Relaxed surfaces of BeZn2S3 (Cmc21)

Miller indices refer to the conventional cell with roughly a = 11.0 Å, b = 6.3 Å, c = 6.0 Å. A slab's termination, or an adsorbate's site, needn't be the most stable one. Unless it was free, the lattice is the bulk crystal's, which may come from another functional.

A (110) slab (4 Be, 12 S and 8 Zn atoms), relaxed in r2SCAN+rVV10:
24
Lattice="6.0171 0 0 0 6.3501 0 0 0 23.3656" pbc="T T F"
S 2.068 5.935 6.909
S 5.35 3.775 6.958
Zn 3.198 4.088 7.478
Be 0.192 5.515 7.478
S 5.286 0.444 8.793
Zn 2.944 0.497 8.829
Zn 5.98 2.677 8.883
S 2.289 2.711 9.073
Be 2.958 3.674 10.835
S 2.284 5.676 10.761
Zn 5.975 5.767 10.786
S 5.099 3.612 10.861
S 2.09 2.731 12.504
Be 5.966 2.669 12.531
Zn 2.967 0.576 12.58
S 5.292 0.667 12.605
S 5.298 3.632 14.292
Zn 2.971 3.665 14.483
Zn 5.953 5.846 14.536
S 2.278 5.899 14.572
Be 3.2 0.827 15.887
Zn 0.19 2.255 15.888
S 2.341 2.568 16.407
S 5.077 0.408 16.456

A (100) slab (4 Be, 12 S and 8 Zn atoms), relaxed in r2SCAN+rVV10 with the first 8 atoms held:
24
Lattice="6.0171 0 0 0 6.3537 0 0 0 23.2282" pbc="T T F"
Zn 3.014 1.081 10.679
Zn 0.005 5.273 10.679
S 5.333 1.136 10.76
S 2.324 5.218 10.76
Be 6.005 2.166 12.468
S 2.122 2.266 12.468
S 5.131 4.088 12.468
Be 2.996 4.188 12.468
S 5.116 0.927 6.913
S 2.108 5.427 6.913
Be 3.172 0.702 7.401
Be 0.163 5.651 7.401
S 2.318 2.055 8.673
Zn 6.002 2.068 8.701
Zn 2.993 4.286 8.701
S 5.327 4.298 8.673
S 5.328 1.141 14.182
S 2.319 5.213 14.182
Zn 2.988 1.093 14.323
Zn 5.997 5.261 14.323
Zn 0.269 2.448 15.809
Zn 3.278 3.906 15.809
S 2.368 1.937 16.38
S 5.376 4.417 16.38

A (010) slab (8 Be, 24 S and 16 Zn atoms), relaxed in r2SCAN+rVV10:
48
Lattice="6.0171 0 0 0 10.9966 0 0 0 24.8258" pbc="T T F"
S 2.108 0 6.895
S 2.392 3.803 7.034
S 2.392 7.193 7.034
Be 0.268 0 7.576
Zn 0.275 3.681 7.61
Zn 0.275 7.316 7.61
Zn 2.915 1.809 8.049
Zn 2.915 9.187 8.049
S 5.285 1.699 8.106
Be 2.917 5.498 8.124
S 5.285 9.297 8.106
S 5.109 5.498 8.319
S 2.085 5.498 10.121
S 2.286 1.712 10.341
Be 5.971 5.498 10.277
S 2.286 9.285 10.341
Zn 5.985 1.788 10.366
Zn 5.985 9.209 10.366
Zn 2.959 3.706 11.305
S 5.285 3.793 11.292
S 5.285 7.203 11.292
Zn 2.959 7.291 11.305
Be 2.936 0 11.372
S 5.075 0 11.52
S 2.066 0 13.306
Be 5.944 0 13.454
Zn 5.967 3.706 13.52
S 2.276 3.793 13.534
S 2.276 7.203 13.534
Zn 5.967 7.291 13.52
S 5.294 1.712 14.485
Zn 2.976 1.788 14.46
Be 2.963 5.498 14.548
Zn 2.976 9.209 14.46
S 5.294 9.285 14.485
S 5.094 5.498 14.705
S 2.1 5.498 16.507
S 2.276 1.699 16.72
Be 5.926 5.498 16.701
S 2.276 9.297 16.72
Zn 5.924 1.809 16.777
Zn 5.924 9.187 16.777
Be 3.276 0 17.25
Zn 3.283 3.681 17.215
Zn 3.283 7.316 17.215
S 5.401 3.803 17.792
S 5.401 7.193 17.792
S 5.117 0 17.93

A (310) slab (8 Be, 24 S and 16 Zn atoms), relaxed in r2SCAN+rVV10:
48
Lattice="6.0171 0 0 0 11.0028 0 0 0 24.8158" pbc="T T F"
S 5.404 10.096 6.808
S 5.398 2.888 7.031
S 5.115 6.283 7.118
Zn 3.334 10.049 7.537
Zn 3.278 2.838 7.611
Be 3.219 6.368 7.647
Zn 5.925 8.221 8.034
Zn 5.94 0.924 8.098
Be 5.904 4.614 8.078
S 2.092 4.722 8.098
S 2.275 8.116 8.11
S 2.282 0.912 8.319
S 5.294 4.577 10.134
S 5.097 0.784 10.327
Be 2.964 0.872 10.339
Zn 2.978 4.584 10.295
S 5.296 8.379 10.326
Zn 2.978 8.288 10.366
S 2.28 2.616 11.293
Zn 5.971 2.698 11.298
Be 5.95 10.121 11.294
S 2.076 10.213 11.286
Zn 5.961 6.419 11.371
S 2.268 6.411 11.518
S 5.277 10.082 13.298
Zn 2.952 10.074 13.445
Zn 2.963 2.793 13.517
S 5.288 2.875 13.523
S 5.084 6.281 13.53
Be 2.942 6.373 13.521
Zn 5.987 8.205 14.45
Zn 5.986 0.907 14.52
Be 5.973 4.619 14.477
S 2.089 4.707 14.489
S 2.287 8.115 14.49
S 2.285 0.914 14.682
S 5.291 4.579 16.497
S 5.101 0.769 16.718
Be 2.896 0.877 16.738
Zn 2.932 4.567 16.717
S 5.284 8.378 16.706
Zn 2.917 8.273 16.782
Zn 0.27 2.653 17.205
Be 0.211 10.126 17.169
Zn 0.326 6.445 17.279
S 2.107 10.211 17.697
S 2.389 2.603 17.784
S 2.396 6.398 18.008
